Relaxed structures: amorphous Si66Al34 oxynitride with 11% N

A learned potential made each cell by melting and quenching, and DFT then relaxed it at 0 K.

A cell of the glass, with its volume free (Al13N7O59Si25), relaxed in r2SCAN+rVV10:
104
Lattice="11.1173 0 0 0 11.1173 0 0 0 11.1173" pbc="T T T"
Al 7.087 9.292 0.021
O 4.183 0.209 0.182
Al 9.992 8.695 0.335
Si 4.336 9.74 0.283
Al 10.896 3.764 0.376
Si 4.749 5.396 0.361
O 11.028 10.155 0.43
N 1.637 0.638 0.539
Si 0.859 6.533 0.596
Al 10.97 0.826 1.032
O 9.071 1.028 1.008
Si 7.306 6.421 0.998
O 3.566 2.488 1.11
O 0.033 5.294 1.124
Si 3.149 0.956 1.195
O 6.812 7.975 1.227
N 6.111 5.348 1.334
O 3.525 4.97 1.355
O 7.066 10.347 1.581
O 0.118 2.466 1.772
O 1.714 7.165 1.78
O 4.552 9.236 1.823
O 9.788 8.204 2.018
Si 7.984 0.48 2.104
Si 3.737 3.629 2.194
O 6.938 1.631 2.467
O 8.06 6.252 2.468
Al 6.196 9.007 2.643
O 3.335 0.392 2.684
Al 6.512 5.214 3.146
Si 8.979 7.421 3.126
N 5.067 3.525 3.302
O 2.54 3.509 3.356
Si 2.097 7.267 3.355
Al 3.626 9.953 3.431
O 8.852 11.055 3.38
Al 0.849 2.834 3.456
Si 6.582 2.724 3.618
O 3.447 6.387 3.595
O 2.34 8.819 3.585
O 7.593 3.947 3.655
O 7.854 8.612 3.698
O 11.03 4.161 4.01
O 5.324 9.554 4.109
O 5.87 6.347 4.312
O 1.022 6.574 4.349
O 9.649 6.62 4.31
Si 8.513 9.926 4.508
O 1.324 1.456 4.551
Al 3.812 3.54 4.677
Si 10.884 5.602 4.688
Si 4.365 6.287 4.93
O 6.663 1.943 5.04
O 9.815 9.385 5.237
O 3.409 10.648 5.162
Si 2.53 0.903 5.489
O 3.758 2.051 5.519
O 7.383 10.54 5.491
N 4.013 4.861 5.829
O 3.897 7.521 5.874
Al 5.013 9.98 5.853
Si 7.01 0.879 6.179
O 10.618 5.326 6.256
O 5.523 0.465 6.788
Si 10.375 9.235 6.78
O 0.727 9.925 6.795
O 8.221 1.297 7.142
N 2.502 0.872 7.229
O 5.377 8.941 7.2
Al 4.226 1.698 7.266
O 10.343 7.72 7.264
Si 4.426 7.657 7.431
Si 4.287 4.719 7.514
Si 10.485 6.148 7.63
O 10.929 1.057 7.718
O 9.362 10.11 7.699
Si 1.131 0.072 7.78
O 5.03 6.168 7.847
N 5.052 3.188 7.96
Si 9.403 0.581 8.062
O 2.913 4.655 8.415
O 0.725 5.885 8.422
O 3.224 7.955 8.457
O 9.316 5.621 8.583
O 7.143 4.484 9.161
O 1.255 10.47 9.238
Si 1.638 4.941 9.33
Si 5.938 3.422 9.444
O 9.131 0.896 9.583
Si 8.543 4.941 9.833
Al 3.113 7.505 10.085
O 6.657 2.162 10.182
O 0.983 3.76 10.173
O 4.859 4.229 10.363
O 5.524 9.371 10.409
O 2.022 6.125 10.516
Al 8.368 2.078 10.57
O 8.636 9.169 10.556
N 9.239 3.66 10.715
O 8.24 6.252 10.835
O 0.084 7.632 10.84
Si 1.423 10.324 10.811
O 4.497 6.86 10.863
O 2.747 9.167 10.944

A cell of the glass, with its volume free (Al11N7O54Si24), relaxed in r2SCAN+rVV10:
96
Lattice="10.6862 0 0 0 10.6862 0 0 0 10.6862" pbc="T T T"
Si 5.77 8.679 0.209
O 5.1 2.162 0.438
O 7.299 8.794 0.622
O 9.553 1.765 1.078
Si 5.488 6.113 1.079
Si 0.41 1.174 1.211
O 7.177 6.007 1.227
O 5.066 7.668 1.321
Si 0.441 7.419 1.378
O 9.569 7.437 1.422
O 1.021 5.87 1.615
O 1.408 2.325 1.712
Al 7.938 7.682 1.772
Al 5.584 1.408 1.911
O 7.012 2.643 2.046
Si 8.619 2.276 2.306
Al 7.156 4.483 2.304
O 5.377 5.069 2.348
O 0.257 0.111 2.43
O 8.987 3.928 2.431
O 6.221 10.608 2.543
O 3.014 4.307 2.584
O 1.189 8.174 2.604
Al 2.754 2.558 2.693
Si 1.769 5.309 2.878
O 4.242 1.711 3.085
N 7.477 8.251 3.502
N 8.643 1.151 3.601
Si 10.078 0.195 3.802
Al 4.334 5.176 3.754
O 2.797 6.296 3.799
Si 6.383 9.556 3.766
O 9.383 6.473 3.924
O 0.741 4.572 3.978
Al 9.302 4.765 4.01
O 7.315 4.61 4.083
Si 0.924 8.66 4.124
O 4.849 9.23 4.269
N 10.019 9.245 4.301
O 2.449 2.686 4.492
Si 8.85 7.913 4.511
O 2.182 9.607 4.529
O 4.861 3.752 4.714
O 0.187 1.153 4.868
Al 4.167 2.002 4.921
O 5.196 6.174 4.9
O 6.461 2.111 5.043
Si 7.721 1.028 5.127
O 9.35 3.5 5.145
O 7.026 10.274 5.105
Si 6.465 3.771 5.18
O 0.972 7.391 5.185
Si 1.502 3.772 5.288
Si 3.63 9.528 5.304
Si 2.397 6.726 5.443
Si 10.033 2.206 5.835
N 3.849 0.437 6.031
N 2.37 5.076 6.03
O 8.876 7.639 6.119
N 3.517 7.867 6.078
Si 4.924 6.875 6.292
N 8.717 1.302 6.448
O 0.673 3.021 6.447
O 6.824 4.201 6.654
O 3.666 2.87 6.766
O 6.228 7.528 6.899
Si 3.34 4.414 7.278
O 4.473 5.681 7.443
Si 3.515 1.32 7.467
Si 9.09 7.24 7.672
O 6.134 9.884 7.933
O 8.392 5.818 7.992
Si 7.681 4.378 8.068
O 2.123 1.126 8.233
O 10.623 7.238 8.207
Si 6.604 8.396 8.207
Al 8.633 1.56 8.305
O 8.817 3.29 8.292
O 8.192 8.32 8.494
O 4.716 1.522 8.577
O 1.233 9.465 8.564
O 10.143 0.811 8.667
O 2.929 4.37 8.803
O 2.558 7.162 8.851
Si 0.919 0.307 8.999
Si 1.163 7.926 9.052
Al 5.771 0.238 9.221
O 6.494 4.18 9.173
Al 3.674 5.925 9.227
O 7.125 1.395 9.313
O 5.727 7.79 9.471
Al 5.827 2.677 9.667
O 1.052 0.464 10.616
O 4.592 5.539 10.61
O 5.092 10.092 10.588
O 0.938 7.947 10.65

A cell of the glass, with its volume free (Al13N7O57Si24), relaxed in r2SCAN+rVV10:
101
Lattice="10.9811 0 0 0 10.9811 0 0 0 10.9811" pbc="T T T"
O 4.06 4.268 0.023
Si 6.413 5.835 0.031
Al 9.038 5.597 0.294
Si 3.8 2.697 0.377
Si 3.643 5.778 0.442
O 3.651 9.689 0.471
O 5.106 6.463 0.699
O 5.101 1.924 0.877
O 8.229 2.208 0.964
N 9.673 10.943 0.954
O 7.169 4.855 1.077
Si 10.908 9.706 1.087
O 6.164 10.296 1.167
O 10.844 2.325 1.354
Si 1.113 3.319 1.364
Al 8.122 9.779 1.413
O 9.786 8.562 1.48
N 1.43 10.32 1.478
N 2.593 2.521 1.604
Si 9.528 1.53 1.659
O 0.688 6.845 1.812
O 3.027 5.696 1.937
Al 5.476 0.771 2.116
O 9.183 5.865 2.086
Si 2.942 9.967 2.123
Al 10.074 7.265 2.632
O 0.887 4.34 2.676
Si 1.622 5.771 2.673
N 3.796 0.263 2.761
Al 7.639 5.192 2.798
O 2.984 8.578 2.937
Si 2.713 1.571 3.076
O 8.095 9.691 3.133
O 6.709 1.279 3.176
O 9.309 1.7 3.33
O 1.203 1.162 3.489
O 6.897 6.48 3.707
Si 7.73 2.179 3.993
N 7.656 3.87 3.981
O 1.789 6.5 4.099
O 4.364 6.796 4.233
Si 2.994 7.605 4.238
O 9.863 7.99 4.153
Al 10.777 1.189 4.434
O 3.242 2.365 4.385
Si 9.089 9.415 4.411
O 10.175 10.588 4.644
Si 5.822 6.618 4.87
O 7.684 2.027 5.616
O 0.432 2.601 5.598
O 2.828 8.421 5.589
Al 2.317 2.937 5.692
Al 7.304 3.783 5.793
O 5.656 5.215 5.821
O 8.201 9.354 5.758
O 6.084 7.818 5.901
O 3.087 4.403 6.081
Si 7.032 8.857 6.716
Si 4.368 4.861 6.889
O 1.189 9.828 6.939
Si 2.406 8.777 7.092
O 6.11 10.147 7.17
O 10.707 0.906 7.34
Si 0.235 2.413 7.262
O 7.589 4.248 7.436
O 1.943 2.3 7.471
O 3.986 0.874 7.632
O 5.08 3.698 7.791
O 3.914 6.056 7.894
O 3.721 9.303 7.89
O 1.818 7.597 8
O 7.622 8.149 8.025
Si 4.806 10.503 8.027
Si 0.421 10.633 8.114
O 10.54 3.441 8.213
O 1.423 5.109 8.522
Si 2.779 1.372 8.623
Si 6.48 4.035 8.58
Si 2.483 6.273 8.694
O 10.207 9.952 8.914
N 1.701 0.157 9.198
Al 0.082 4.534 9.531
O 6.211 5.362 9.487
O 8.974 1.441 9.587
O 5.139 10.798 9.61
O 6.87 2.914 9.674
Al 7.373 8.198 9.694
O 3.297 2.155 9.9
Al 9.187 10.793 10.004
O 5.721 8.407 10.198
Si 8.315 2.673 10.357
O 9.212 4.06 10.372
O 10.491 6.151 10.365
N 2.605 6.637 10.392
O 8.069 9.552 10.566
O 0.658 8.828 10.737
Al 2.01 10.069 10.65
O 7.767 6.825 10.769
Si 5.248 9.766 10.856
O 1.047 4.081 10.956
Al 0.886 7.059 10.958

A cell of the glass, with its volume free (Al13N7O59Si25), relaxed in r2SCAN+rVV10:
104
Lattice="11.0016 0 0 0 11.0016 0 0 0 11.0016" pbc="T T T"
O 9.286 7.439 0.046
Si 0.019 7.777 0.004
O 7.737 2.797 0.243
Al 6.057 6.553 0.174
Si 6.221 10.25 0.261
Si 4.057 8.626 0.6
Si 8.831 5.944 0.816
Si 1.605 0.913 0.885
Al 7.453 1.293 0.951
N 5.689 0.572 1.186
O 6.993 9.149 1.199
N 7.266 5.815 1.333
O 4.932 7.428 1.341
N 0.627 4.158 1.393
O 0.404 8.184 1.484
O 0.263 0.712 1.717
Si 2.254 4.543 1.711
O 3.812 9.701 1.786
O 2.836 0.972 1.984
O 9.853 5.898 2.049
Si 4.286 0.265 2.063
O 8.637 0.959 2.228
O 2.659 6.005 2.271
O 3.087 3.48 2.58
O 9.15 9.463 2.619
Si 10.585 4.498 2.673
Si 7.525 9.153 2.734
Al 4.153 6.651 2.805
Al 10.175 0.014 2.862
Al 10.528 8.324 2.937
O 9.396 3.491 2.998
Si 6.914 6.01 3.009
O 5.404 5.578 3.267
N 7.358 7.663 3.485
O 6.762 10.318 3.54
O 4.59 0.869 3.616
Al 8.683 2.09 3.612
O 0.237 9.689 3.843
Al 3.109 2.375 3.916
O 0.462 4.784 3.987
O 3.894 7.923 3.961
O 7.068 1.899 4.216
O 7.937 5.437 4.181
O 9.997 7.3 4.237
Si 6.138 0.602 4.294
O 10.032 1.085 4.432
O 1.557 1.892 4.582
Si 8.445 6.944 4.615
O 1.469 7.319 4.984
Si 3.021 7.805 5.253
O 3.881 2.962 5.367
Al 0.719 5.746 5.354
Al 0.573 9.034 5.433
Si 0.325 1.405 5.467
O 5.877 0.061 5.766
O 2.477 9.233 5.884
O 0.881 10.933 6.145
O 8.338 7.265 6.19
O 3.7 6.936 6.409
O 1.959 4.933 6.526
O 10.512 5.778 6.572
O 10.649 8.454 6.766
N 10.905 2.307 6.87
Si 4.125 3.062 6.938
Si 2.277 10.469 6.95
O 3.644 0.239 7.025
Si 9.753 7.126 7.032
Si 5.261 0.488 7.183
Si 3.27 5.683 7.323
O 5.341 2.086 7.388
Al 1.132 3.557 7.48
N 4.552 4.604 7.585
O 8.676 0.75 7.738
O 2.708 2.715 7.831
Si 9.952 1.617 8.17
O 6.025 10.692 8.309
O 1.83 9.967 8.382
O 9.327 6.844 8.565
O 2.624 6.216 8.708
Al 7.702 10.735 8.738
O 8.464 9.233 8.965
O 10.892 0.616 9.134
O 9.33 2.854 9.071
O 0.99 3.893 9.196
O 6.922 4.23 9.233
Si 5.262 4.407 9.214
Si 8.44 7.775 9.523
Si 0.811 10.349 9.588
Al 2.669 3.114 9.746
O 4.426 3.159 9.823
O 7.035 7.24 9.946
Si 8.233 3.617 9.985
O 0.006 8.994 9.956
N 4.836 5.785 10.124
Si 3.211 6.194 10.228
O 7.453 0.085 10.519
O 0.564 6.4 10.463
O 5.044 9.382 10.539
Al 0.34 4.684 10.64
O 9.284 4.814 10.653
O 2.943 7.72 10.838
O 1.891 2.125 10.898
O 1.751 10.621 10.88
O 2.586 4.806 10.994
